Relaxed point defects in TaNi6Al (P63/mmc)

Each is one defect in a periodic cell, named by the atoms that it adds and removes. Nearby atoms may have rearranged, and its site needn't be the most stable one. Unless it was free, the lattice is the bulk crystal's, which may come from another functional.

One interstitial Cu atom (Al8CuNi48Ta8), relaxed in r2SCAN with the lattice free:
65
Lattice="5.0517 0.0417 8.3519 5.0516 -0.0418 -8.3519 -5.0516 8.8876 0.0448" pbc="T T T"
Ta 2.528 4.407 -8.306
Ta 0 8.84 -8.298
Ni 3.755 0.725 -6.193
Ni 2.528 2.855 -6.172
Ni 1.197 5.124 -6.241
Ni 0.066 7.326 -6.217
Ni 3.806 2.165 -4.121
Ni 0.003 4.418 -4.138
Ta 2.528 4.368 -4.125
Ni 5.052 4.418 -4.138
Ni 1.254 6.527 -4.133
Ni 3.801 6.527 -4.133
Ni -1.246 6.665 -4.15
Ni -2.524 8.861 -4.11
Ta 0.063 8.855 -4.126
Cu 7.579 0.647 -3.212
Al 2.528 1.455 -2.085
Ni 5.143 1.512 -2.067
Ni 1.212 3.631 -2.062
Ni 3.843 3.631 -2.062
Al 0.035 5.888 -2.095
Al 5.02 5.888 -2.095
Ni -1.295 8.109 -2.077
Ni 6.245 3.731 -2.044
Ni 2.528 5.931 -2.024
Ni 1.282 8.019 -1.951
Ni 3.773 8.019 -1.951
Al 7.579 1.873 -1.478
Ni 2.528 0.003 -0.069
Ni -1.185 6.621 -0.104
Ni 6.24 6.621 -0.104
Ni 1.281 2.228 -0.017
Ni 3.774 2.228 -0.017
Ni 0.033 4.447 0.037
Ta 2.528 4.441 0.033
Ni 5.022 4.447 0.037
Ni 1.279 6.653 0.086
Ni 3.776 6.653 0.086
Ta 0.003 8.882 0.054
Ni 2.528 8.88 0.135
Ni -1.141 2.275 0.237
Ni 6.196 2.274 0.237
Al -2.524 7.129 1.704
Ni 1.293 0.836 2.009
Ni 3.763 0.836 2.009
Ni 2.528 2.94 2.087
Ni -1.194 5.166 2.111
Ni 1.217 5.248 2.135
Ni 3.838 5.248 2.135
Ni -0.063 7.368 2.135
Ni 6.352 0.767 2.159
Al 0.044 3.005 2.182
Al 5.011 3.005 2.182
Al 2.528 7.427 2.163
Ni -2.524 8.36 3.475
Ni 6.301 2.206 4.231
Ni 1.242 2.345 4.172
Ni 3.813 2.345 4.172
Ta 2.528 4.504 4.198
Ni 1.25 6.707 4.202
Ta -0.059 8.897 4.225
Ni 4.964 1.554 6.284
Ni 3.862 3.773 6.308
Ni 2.528 6.027 6.261
Ni 1.298 8.151 6.275
